Relaxed structures from a DFT study of these cases:
- a large monolayer island on the (100) surface of Rh (Fm-3m); unreconstructed
- the step along [010] on the (100) surface of Rh (Fm-3m); unreconstructed, one layer high
- the step along [011] on the (100) surface of Rh (Fm-3m); unreconstructed, one layer high

They can include metastable forms, forms that only their symmetry keeps from distorting, and reference structures, such as a clean host or a free molecule. Many lattices were held, and may come from another functional.

A slab (29 Rh atoms), relaxed in PBEsol:
29
Lattice="3.774 0 0 0 5.9672 0 0 0 28.7" pbc="T T F"
Rh 0 4.799 6.151
Rh 1.887 0.579 6.694
Rh 0 2.375 7.22
Rh 1.887 4.156 7.763
Rh 0 0.021 8.403
Rh 1.887 1.819 8.997
Rh 0 3.584 9.572
Rh 1.887 5.371 10.175
Rh 0 1.197 10.768
Rh 1.887 2.98 11.377
Rh 0 4.765 11.956
Rh 1.887 0.586 12.558
Rh 0 2.384 13.166
Rh 1.887 4.178 13.756
Rh 0 0 14.35
Rh 1.887 1.789 14.944
Rh 0 3.584 15.534
Rh 1.887 5.381 16.142
Rh 0 1.202 16.744
Rh 1.887 2.987 17.323
Rh 0 4.77 17.932
Rh 1.887 0.597 18.525
Rh 0 2.383 19.128
Rh 1.887 4.148 19.703
Rh 0 5.946 20.297
Rh 1.887 1.811 20.937
Rh 0 3.592 21.48
Rh 1.887 5.388 22.006
Rh 0 1.168 22.549

A slab (4 Rh atoms), relaxed in PBEsol:
4
Lattice="2.6686 0 0 0 2.6686 0 0 0 17.7" pbc="T T F"
Rh 0 0 6.083
Rh 1.334 1.334 7.896
Rh 0 0 9.804
Rh 1.334 1.334 11.617

A slab (5 Rh atoms), relaxed in PBEsol:
5
Lattice="2.6686 0 0 0 2.6686 0 0 0 19.5" pbc="T T F"
Rh 0 0 6.048
Rh 1.334 1.334 7.848
Rh 0 0 9.75
Rh 1.334 1.334 11.652
Rh 0 0 13.452

A slab (6 Rh atoms), relaxed in PBEsol:
6
Lattice="2.6686 0 0 0 2.6686 0 0 0 21.4" pbc="T T F"
Rh 0 0 6.059
Rh 1.334 1.334 7.863
Rh 0 0 9.749
Rh 1.334 1.334 11.651
Rh 0 0 13.537
Rh 1.334 1.334 15.341

A slab (7 Rh atoms), relaxed in PBEsol:
7
Lattice="2.6686 0 0 0 2.6686 0 0 0 23.3" pbc="T T F"
Rh 0 0 6.061
Rh 1.334 1.334 7.868
Rh 0 0 9.758
Rh 1.334 1.334 11.65
Rh 0 0 13.542
Rh 1.334 1.334 15.432
Rh 0 0 17.239

A slab (8 Rh atoms), relaxed in PBEsol:
8
Lattice="2.6686 0 0 0 2.6686 0 0 0 25.2" pbc="T T F"
Rh 0 0 6.066
Rh 1.334 1.334 7.872
Rh 0 0 9.767
Rh 1.334 1.334 11.66
Rh 0 0 13.54
Rh 1.334 1.334 15.433
Rh 0 0 17.328
Rh 1.334 1.334 19.134

A slab (9 Rh atoms), relaxed in PBEsol:
9
Lattice="2.6686 0 0 0 2.6686 0 0 0 27.1" pbc="T T F"
Rh 0 0 6.074
Rh 1.334 1.334 7.879
Rh 0 0 9.772
Rh 1.334 1.334 11.669
Rh 0 0 13.55
Rh 1.334 1.334 15.431
Rh 0 0 17.328
Rh 1.334 1.334 19.221
Rh 0 0 21.026

A slab (10 Rh atoms), relaxed in PBEsol:
10
Lattice="2.6686 0 0 0 2.6686 0 0 0 29" pbc="T T F"
Rh 0 0 6.08
Rh 1.334 1.334 7.886
Rh 0 0 9.778
Rh 1.334 1.334 11.675
Rh 0 0 13.559
Rh 1.334 1.334 15.441
Rh 0 0 17.325
Rh 1.334 1.334 19.222
Rh 0 0 21.114
Rh 1.334 1.334 22.92

A slab (11 Rh atoms), relaxed in PBEsol:
11
Lattice="2.6686 0 0 0 2.6686 0 0 0 30.9" pbc="T T F"
Rh 0 0 6.086
Rh 1.334 1.334 7.892
Rh 0 0 9.784
Rh 1.334 1.334 11.68
Rh 0 0 13.564
Rh 1.334 1.334 15.45
Rh 0 0 17.336
Rh 1.334 1.334 19.22
Rh 0 0 21.116
Rh 1.334 1.334 23.008
Rh 0 0 24.814

A slab (12 Rh atoms), relaxed in PBEsol:
12
Lattice="2.6686 0 0 0 2.6686 0 0 0 32.8" pbc="T T F"
Rh 0 0 6.092
Rh 1.334 1.334 7.898
Rh 0 0 9.791
Rh 1.334 1.334 11.687
Rh 0 0 13.57
Rh 1.334 1.334 15.455
Rh 0 0 17.345
Rh 1.334 1.334 19.23
Rh 0 0 21.113
Rh 1.334 1.334 23.009
Rh 0 0 24.902
Rh 1.334 1.334 26.708

A slab (13 Rh atoms), relaxed in PBEsol:
13
Lattice="2.6686 0 0 0 2.6686 0 0 0 34.6" pbc="T T F"
Rh 0 0 6.047
Rh 1.334 1.334 7.853
Rh 0 0 9.746
Rh 1.334 1.334 11.642
Rh 0 0 13.526
Rh 1.334 1.334 15.41
Rh 0 0 17.3
Rh 1.334 1.334 19.19
Rh 0 0 21.074
Rh 1.334 1.334 22.958
Rh 0 0 24.854
Rh 1.334 1.334 26.747
Rh 0 0 28.553

A slab (14 Rh atoms), relaxed in PBEsol:
14
Lattice="2.6686 0 0 0 2.6686 0 0 0 36.5" pbc="T T F"
Rh 0 0 6.056
Rh 1.334 1.334 7.861
Rh 0 0 9.754
Rh 1.334 1.334 11.65
Rh 0 0 13.533
Rh 1.334 1.334 15.417
Rh 0 0 17.306
Rh 1.334 1.334 19.194
Rh 0 0 21.083
Rh 1.334 1.334 22.967
Rh 0 0 24.85
Rh 1.334 1.334 26.746
Rh 0 0 28.639
Rh 1.334 1.334 30.444

A slab (21 Rh atoms), relaxed in PBEsol:
21
Lattice="3.774 0 0 0 5.9672 0 0 0 23.9" pbc="T T F"
Rh 0 0.024 6.134
Rh 1.887 1.772 6.675
Rh 0 3.568 7.201
Rh 1.887 5.348 7.746
Rh 0 1.213 8.387
Rh 1.887 3.018 8.983
Rh 0 4.781 9.556
Rh 1.887 0.602 10.158
Rh 0 2.393 10.74
Rh 1.887 4.183 11.368
Rh 0 0 11.95
Rh 1.887 1.784 12.532
Rh 0 3.574 13.16
Rh 1.887 5.365 13.742
Rh 0 1.186 14.344
Rh 1.887 2.949 14.917
Rh 0 4.754 15.513
Rh 1.887 0.619 16.154
Rh 0 2.4 16.699
Rh 1.887 4.196 17.225
Rh 0 5.943 17.766

A slab (38 Rh atoms), relaxed in PBEsol:
38
Lattice="3.774 0 0 1.887 7.7803 0 0 0 28.9" pbc="T T F"
Rh 2.831 5.079 6.132
Rh 4.718 6.855 6.547
Rh 0.944 0.888 6.977
Rh 2.831 2.754 7.373
Rh 4.718 4.553 7.787
Rh 2.83 6.423 8.3
Rh 2.831 0.493 8.738
Rh 0.944 2.307 9.168
Rh 2.83 4.13 9.634
Rh 4.718 5.95 10.112
Rh 0.944 0.003 10.56
Rh 2.83 1.835 11.018
Rh 0.944 3.656 11.478
Rh 2.83 5.481 11.928
Rh 4.718 7.316 12.393
Rh 0.944 1.375 12.861
Rh 2.83 3.201 13.306
Rh 4.718 5.032 13.763
Rh 2.831 6.866 14.222
Rh 2.83 0.914 14.678
Rh 0.943 2.748 15.137
Rh 2.831 4.58 15.594
Rh 4.718 6.406 16.039
Rh 0.944 0.464 16.507
Rh 2.831 2.299 16.972
Rh 4.718 4.125 17.422
Rh 2.83 5.945 17.882
Rh 4.718 7.778 18.34
Rh 0.944 1.831 18.788
Rh 2.83 3.65 19.266
Rh 4.717 5.473 19.732
Rh 2.83 7.287 20.162
Rh 2.83 1.357 20.6
Rh 0.944 3.227 21.113
Rh 2.83 5.026 21.527
Rh 4.718 6.892 21.923
Rh 0.944 0.926 22.353
Rh 2.83 2.701 22.768

A slab (28 Rh atoms), relaxed in PBEsol:
28
Lattice="3.774 0 0 1.887 7.7803 0 0 0 24.4" pbc="T T F"
Rh 2.83 6.443 6.169
Rh 2.83 0.436 6.583
Rh 0.944 2.253 7.015
Rh 2.83 4.119 7.413
Rh 4.717 5.916 7.825
Rh 0.944 0.01 8.34
Rh 2.83 1.861 8.773
Rh 0.944 3.672 9.205
Rh 2.83 5.502 9.678
Rh 4.718 7.32 10.151
Rh 0.944 1.372 10.595
Rh 2.831 3.208 11.052
Rh 4.717 5.025 11.509
Rh 2.831 6.86 11.969
Rh 2.83 0.92 12.431
Rh 0.944 2.756 12.891
Rh 2.831 4.573 13.348
Rh 4.718 6.408 13.805
Rh 0.943 0.461 14.249
Rh 2.831 2.278 14.722
Rh 4.717 4.109 15.195
Rh 2.83 5.919 15.627
Rh 4.718 7.771 16.06
Rh 0.944 1.864 16.575
Rh 2.831 3.661 16.987
Rh 4.718 5.527 17.385
Rh 2.831 7.344 17.817
Rh 2.83 1.338 18.231

A slab (48 Rh atoms), relaxed in PBEsol:
48
Lattice="3.774 0 0 0 9.6219 0 0 0 29.4" pbc="T T F"
Rh 2.83 4.67 6.144
Rh 0.944 6.467 6.481
Rh 2.83 8.303 6.827
Rh 0.944 0.549 7.179
Rh 2.83 2.411 7.497
Rh 0.944 4.228 7.823
Rh 2.83 6.119 8.249
Rh 0.944 7.984 8.61
Rh 2.83 0.199 8.94
Rh 0.944 2.054 9.314
Rh 2.83 3.898 9.692
Rh 0.944 5.737 10.076
Rh 2.83 7.583 10.45
Rh 0.944 9.441 10.813
Rh 2.83 1.667 11.17
Rh 0.944 3.509 11.555
Rh 2.83 5.353 11.922
Rh 0.944 7.21 12.295
Rh 2.83 9.069 12.672
Rh 0.944 1.289 13.034
Rh 2.83 3.14 13.404
Rh 0.944 4.996 13.778
Rh 2.83 6.844 14.144
Rh 0.944 8.691 14.511
Rh 2.83 0.931 14.889
Rh 0.944 2.778 15.256
Rh 2.83 4.626 15.622
Rh 0.944 6.482 15.996
Rh 2.83 8.333 16.366
Rh 0.944 0.553 16.728
Rh 2.83 2.412 17.105
Rh 0.944 4.268 17.478
Rh 2.83 6.112 17.845
Rh 0.944 7.955 18.23
Rh 2.83 0.181 18.587
Rh 0.944 2.039 18.95
Rh 2.83 3.885 19.324
Rh 0.944 5.724 19.708
Rh 2.83 7.568 20.086
Rh 0.944 9.423 20.46
Rh 2.83 1.638 20.79
Rh 0.944 3.502 21.151
Rh 2.83 5.394 21.577
Rh 0.944 7.21 21.903
Rh 2.83 9.072 22.221
Rh 0.944 1.318 22.573
Rh 2.83 3.155 22.919
Rh 0.944 4.952 23.256

A slab (34 Rh atoms), relaxed in PBEsol:
34
Lattice="3.774 0 0 0 9.6219 0 0 0 24.2" pbc="T T F"
Rh 0.944 8.007 6.132
Rh 2.83 0.175 6.475
Rh 0.944 2.01 6.818
Rh 2.83 3.882 7.17
Rh 0.944 5.743 7.488
Rh 2.83 7.555 7.811
Rh 0.944 9.449 8.241
Rh 2.83 1.695 8.604
Rh 0.944 3.525 8.933
Rh 2.83 5.377 9.301
Rh 0.944 7.229 9.686
Rh 2.83 9.07 10.068
Rh 0.944 1.293 10.439
Rh 2.83 3.153 10.81
Rh 0.944 5 11.161
Rh 2.83 6.836 11.535
Rh 0.944 8.69 11.913
Rh 2.83 0.932 12.287
Rh 0.944 2.786 12.665
Rh 2.83 4.622 13.039
Rh 0.944 6.469 13.39
Rh 2.83 8.329 13.761
Rh 0.944 0.551 14.132
Rh 2.83 2.393 14.514
Rh 0.944 4.245 14.899
Rh 2.83 6.097 15.267
Rh 0.944 7.927 15.596
Rh 2.83 0.173 15.959
Rh 0.944 2.067 16.389
Rh 2.83 3.879 16.712
Rh 0.944 5.74 17.03
Rh 2.83 7.612 17.382
Rh 0.944 9.447 17.725
Rh 2.83 1.615 18.068

A slab (67 Rh atoms), relaxed in PBEsol:
67
Lattice="3.774 0 0 0 13.3431 0 0 0 29.6" pbc="T T F"
Rh 1.887 5.122 6.131
Rh 0 6.934 6.368
Rh 1.887 8.781 6.615
Rh 0 10.668 6.866
Rh 1.887 12.533 7.13
Rh 0 1.058 7.388
Rh 1.887 2.938 7.608
Rh 0 4.769 7.835
Rh 1.887 6.678 8.155
Rh 0 8.56 8.412
Rh 1.887 10.408 8.653
Rh 0 12.288 8.916
Rh 1.887 0.817 9.169
Rh 0 2.679 9.438
Rh 1.887 4.541 9.718
Rh 0 6.408 10.001
Rh 1.887 8.276 10.269
Rh 0 10.147 10.533
Rh 1.887 12.004 10.796
Rh 0 0.529 11.051
Rh 1.887 2.4 11.314
Rh 0 4.266 11.598
Rh 1.887 6.125 11.865
Rh 0 7.996 12.137
Rh 1.887 9.876 12.415
Rh 0 11.739 12.672
Rh 1.887 0.265 12.931
Rh 0 2.13 13.195
Rh 1.887 3.996 13.464
Rh 0 5.866 13.738
Rh 1.887 7.737 13.998
Rh 0 9.607 14.266
Rh 1.887 11.479 14.54
Rh 0 0 14.8
Rh 1.887 1.864 15.06
Rh 0 3.736 15.334
Rh 1.887 5.606 15.602
Rh 0 7.478 15.862
Rh 1.887 9.347 16.136
Rh 0 11.214 16.405
Rh 1.887 13.078 16.669
Rh 0 1.604 16.928
Rh 1.887 3.467 17.185
Rh 0 5.347 17.463
Rh 1.887 7.218 17.735
Rh 0 9.078 18.002
Rh 1.887 10.943 18.286
Rh 0 12.814 18.549
Rh 1.887 1.339 18.804
Rh 0 3.196 19.067
Rh 1.887 5.067 19.331
Rh 0 6.935 19.599
Rh 1.887 8.802 19.882
Rh 0 10.664 20.162
Rh 1.887 12.526 20.431
Rh 0 1.056 20.684
Rh 1.887 2.936 20.947
Rh 0 4.783 21.188
Rh 1.887 6.665 21.445
Rh 0 8.574 21.765
Rh 1.887 10.405 21.992
Rh 0 12.285 22.212
Rh 1.887 0.81 22.47
Rh 0 2.675 22.734
Rh 1.887 4.562 22.985
Rh 0 6.41 23.232
Rh 1.887 8.221 23.469

A slab (48 Rh atoms), relaxed in PBEsol:
48
Lattice="3.774 0 0 0 13.3431 0 0 0 24.5" pbc="T T F"
Rh 2.83 9.524 6.118
Rh 0.944 11.337 6.356
Rh 2.83 13.192 6.607
Rh 0.944 1.738 6.862
Rh 2.83 3.6 7.123
Rh 0.944 5.465 7.38
Rh 2.83 7.342 7.595
Rh 0.944 9.173 7.823
Rh 2.83 11.085 8.137
Rh 0.944 12.966 8.4
Rh 2.83 1.475 8.648
Rh 0.944 3.352 8.911
Rh 2.83 5.222 9.162
Rh 0.944 7.084 9.43
Rh 2.83 8.942 9.705
Rh 0.944 10.808 9.98
Rh 2.83 12.68 10.252
Rh 0.944 1.206 10.522
Rh 2.83 3.068 10.782
Rh 0.944 4.941 11.044
Rh 2.83 6.809 11.303
Rh 0.944 8.667 11.584
Rh 2.83 10.53 11.842
Rh 0.944 12.398 12.104
Rh 2.83 0.945 12.396
Rh 0.944 2.813 12.658
Rh 2.83 4.676 12.916
Rh 0.944 6.534 13.197
Rh 2.83 8.402 13.456
Rh 0.944 10.275 13.718
Rh 2.83 12.137 13.978
Rh 0.944 0.664 14.248
Rh 2.83 2.535 14.52
Rh 0.944 4.401 14.795
Rh 2.83 6.26 15.07
Rh 0.944 8.121 15.338
Rh 2.83 9.992 15.589
Rh 0.944 11.868 15.852
Rh 2.83 0.377 16.1
Rh 0.944 2.258 16.363
Rh 2.83 4.17 16.677
Rh 0.944 6.001 16.905
Rh 2.83 7.878 17.12
Rh 0.944 9.743 17.377
Rh 2.83 11.605 17.638
Rh 0.944 0.151 17.893
Rh 2.83 2.006 18.144
Rh 0.944 3.819 18.382

A slab (14 Rh atoms), relaxed in PBEsol:
14
Lattice="2.6686 0 0 1.3343 4.4254 0 0 0 26.8" pbc="T T F"
Rh 2.669 1.991 6.142
Rh 2.669 4.42 7.104
Rh 1.334 2.437 8.297
Rh 2.669 0.406 9.422
Rh 2.669 2.816 10.546
Rh 1.334 0.804 11.679
Rh 1.334 3.217 12.843
Rh 2.669 1.208 13.957
Rh 2.669 3.621 15.121
Rh 1.334 1.609 16.254
Rh 1.334 4.019 17.378
Rh 2.669 1.988 18.503
Rh 1.334 0.005 19.696
Rh 1.334 2.434 20.658

A slab (10 Rh atoms), relaxed in PBEsol:
10
Lattice="2.6686 0 0 1.3343 4.4254 0 0 0 22.2" pbc="T T F"
Rh 1.334 2.397 6.124
Rh 2.669 0.396 7.075
Rh 2.669 2.842 8.287
Rh 1.334 0.813 9.387
Rh 1.334 3.218 10.539
Rh 2.669 1.207 11.661
Rh 2.669 3.613 12.813
Rh 1.334 1.583 13.913
Rh 1.334 4.029 15.125
Rh 2.669 2.028 16.076

A slab (24 Rh atoms), relaxed in PBEsol:
24
Lattice="2.6686 0 0 1.3343 6.9333 0 0 0 28.7" pbc="T T F"
Rh 1.334 5.145 6.142
Rh 2.669 0.756 6.813
Rh 2.669 3.315 7.404
Rh 2.669 5.923 8.21
Rh 1.334 1.578 8.902
Rh 1.334 4.11 9.616
Rh 1.334 6.677 10.361
Rh 2.669 2.306 11.085
Rh 2.669 4.87 11.796
Rh 1.334 0.51 12.54
Rh 1.334 3.078 13.265
Rh 1.334 5.648 13.979
Rh 2.669 1.285 14.721
Rh 2.669 3.855 15.435
Rh 2.669 6.423 16.16
Rh 1.334 2.064 16.904
Rh 1.334 4.627 17.615
Rh 2.669 0.256 18.339
Rh 2.669 2.823 19.084
Rh 2.669 5.355 19.798
Rh 1.334 1.01 20.49
Rh 1.334 3.619 21.296
Rh 1.334 6.177 21.887
Rh 2.669 1.788 22.558

A slab (17 Rh atoms), relaxed in PBEsol:
17
Lattice="2.6686 0 0 1.3343 6.9333 0 0 0 23.6" pbc="T T F"
Rh 1.334 0.268 6.132
Rh 1.334 2.81 6.808
Rh 1.334 5.367 7.399
Rh 2.669 1.038 8.202
Rh 2.669 3.631 8.895
Rh 2.669 6.165 9.614
Rh 1.334 1.797 10.35
Rh 1.334 4.362 11.069
Rh 0 0 11.8
Rh 2.669 2.571 12.531
Rh 2.669 5.136 13.25
Rh 1.334 0.768 13.986
Rh 1.334 3.303 14.705
Rh 1.334 5.896 15.398
Rh 2.669 1.566 16.201
Rh 2.669 4.123 16.792
Rh 2.669 6.665 17.468

A slab (33 Rh atoms), relaxed in PBEsol:
33
Lattice="2.6686 0 0 1.3343 9.5289 0 0 0 28.9" pbc="T T F"
Rh 1.334 5.817 6.135
Rh 1.334 8.409 6.623
Rh 2.669 1.478 7.119
Rh 2.669 4.089 7.531
Rh 2.669 6.746 8.141
Rh 2.669 9.374 8.655
Rh 1.334 2.451 9.143
Rh 1.334 5.043 9.676
Rh 1.334 7.671 10.224
Rh 2.669 0.749 10.77
Rh 2.669 3.355 11.271
Rh 2.669 5.966 11.791
Rh 2.669 8.594 12.35
Rh 1.334 1.684 12.876
Rh 1.334 4.292 13.395
Rh 1.334 6.905 13.907
Rh 0 0 14.45
Rh 2.669 2.624 14.993
Rh 2.669 5.237 15.505
Rh 2.669 7.845 16.024
Rh 1.334 0.935 16.55
Rh 1.334 3.563 17.109
Rh 1.334 6.174 17.629
Rh 1.334 8.78 18.13
Rh 2.669 1.857 18.676
Rh 2.669 4.486 19.224
Rh 2.669 7.078 19.757
Rh 1.334 0.155 20.245
Rh 1.334 2.783 20.759
Rh 1.334 5.44 21.369
Rh 1.334 8.051 21.781
Rh 2.669 1.12 22.277
Rh 2.669 3.712 22.765

A slab (24 Rh atoms), relaxed in PBEsol:
24
Lattice="2.6686 0 0 1.3343 9.5289 0 0 0 24.2" pbc="T T F"
Rh 2.669 8.067 6.166
Rh 1.334 1.122 6.652
Rh 1.334 3.716 7.143
Rh 1.334 6.334 7.559
Rh 1.334 8.99 8.176
Rh 2.669 2.085 8.684
Rh 2.669 4.687 9.164
Rh 2.669 7.284 9.699
Rh 1.334 0.391 10.264
Rh 1.334 2.994 10.8
Rh 1.334 5.595 11.288
Rh 1.334 8.209 11.804
Rh 2.669 1.32 12.396
Rh 2.669 3.934 12.912
Rh 2.669 6.535 13.4
Rh 2.669 9.138 13.936
Rh 1.334 2.245 14.501
Rh 1.334 4.842 15.036
Rh 1.334 7.444 15.516
Rh 2.669 0.539 16.024
Rh 2.669 3.195 16.641
Rh 2.669 5.813 17.057
Rh 2.669 8.407 17.548
Rh 1.334 1.462 18.034

A slab (52 Rh atoms), relaxed in PBEsol:
52
Lattice="2.6686 0 0 1.3343 14.7982 0 0 0 29.4" pbc="T T F"
Rh 1.334 6.528 6.158
Rh 1.334 9.143 6.455
Rh 1.334 11.777 6.771
Rh 1.334 14.435 7.112
Rh 2.669 2.28 7.452
Rh 2.669 4.907 7.68
Rh 2.669 7.595 8.094
Rh 2.669 10.25 8.411
Rh 2.669 12.878 8.731
Rh 1.334 0.729 9.073
Rh 1.334 3.389 9.403
Rh 1.334 6.015 9.754
Rh 1.334 8.674 10.105
Rh 1.334 11.316 10.455
Rh 1.334 13.955 10.781
Rh 2.669 1.795 11.124
Rh 2.669 4.44 11.459
Rh 2.669 7.089 11.799
Rh 2.669 9.746 12.16
Rh 2.669 12.391 12.502
Rh 1.334 0.236 12.833
Rh 1.334 2.882 13.168
Rh 1.334 5.53 13.509
Rh 1.334 8.175 13.847
Rh 1.334 10.828 14.199
Rh 1.334 13.476 14.532
Rh 2.669 1.322 14.868
Rh 2.669 3.97 15.201
Rh 2.669 6.623 15.553
Rh 2.669 9.268 15.891
Rh 2.669 11.916 16.232
Rh 2.669 14.562 16.567
Rh 1.334 2.407 16.898
Rh 1.334 5.052 17.24
Rh 1.334 7.709 17.601
Rh 1.334 10.358 17.941
Rh 1.334 13.004 18.276
Rh 2.669 0.843 18.619
Rh 2.669 3.482 18.945
Rh 2.669 6.125 19.295
Rh 2.669 8.783 19.646
Rh 2.669 11.409 19.997
Rh 2.669 14.069 20.327
Rh 1.334 1.92 20.669
Rh 1.334 4.548 20.989
Rh 1.334 7.203 21.306
Rh 1.334 9.891 21.72
Rh 1.334 12.519 21.948
Rh 2.669 0.364 22.288
Rh 2.669 3.021 22.629
Rh 2.669 5.655 22.945
Rh 2.669 8.271 23.242

A slab (38 Rh atoms), relaxed in PBEsol:
38
Lattice="2.6686 0 0 1.3343 14.7982 0 0 0 24.6" pbc="T T F"
Rh 2.669 10.256 6.139
Rh 2.669 12.875 6.438
Rh 1.334 0.711 6.762
Rh 1.334 3.37 7.105
Rh 1.334 6.008 7.439
Rh 1.334 8.634 7.663
Rh 1.334 11.322 8.072
Rh 1.334 13.979 8.399
Rh 2.669 1.812 8.722
Rh 2.669 4.457 9.067
Rh 2.669 7.116 9.389
Rh 2.669 9.742 9.733
Rh 2.669 12.397 10.084
Rh 1.334 0.248 10.436
Rh 1.334 2.895 10.774
Rh 1.334 5.532 11.111
Rh 1.334 8.174 11.439
Rh 1.334 10.82 11.77
Rh 1.334 13.474 12.129
Rh 2.669 1.324 12.471
Rh 2.669 3.978 12.83
Rh 2.669 6.624 13.161
Rh 2.669 9.266 13.489
Rh 2.669 11.904 13.826
Rh 2.669 14.55 14.164
Rh 1.334 2.401 14.516
Rh 1.334 5.056 14.867
Rh 1.334 7.682 15.211
Rh 1.334 10.341 15.533
Rh 1.334 12.986 15.878
Rh 2.669 0.819 16.201
Rh 2.669 3.476 16.528
Rh 2.669 6.164 16.937
Rh 2.669 8.79 17.161
Rh 2.669 11.429 17.495
Rh 2.669 14.087 17.838
Rh 1.334 1.923 18.162
Rh 1.334 4.543 18.461
